Relaxed structures from a DFT study of ScI3 (R-3)

They can include metastable forms and reference structures, such as a clean host or a free molecule. Learned potentials proposed many of the starting structures, and made any amorphous part.

A crystal (ScI3), relaxed in rev-vdW-DF2:
{"group": "R-3", "cell": {"a": 7.182, "c": 20.483}, "sites": [["I", "18f", 0.0006, 0.6546, 0.4184], ["Sc", "6c", 0, 0, 0.1664]]}
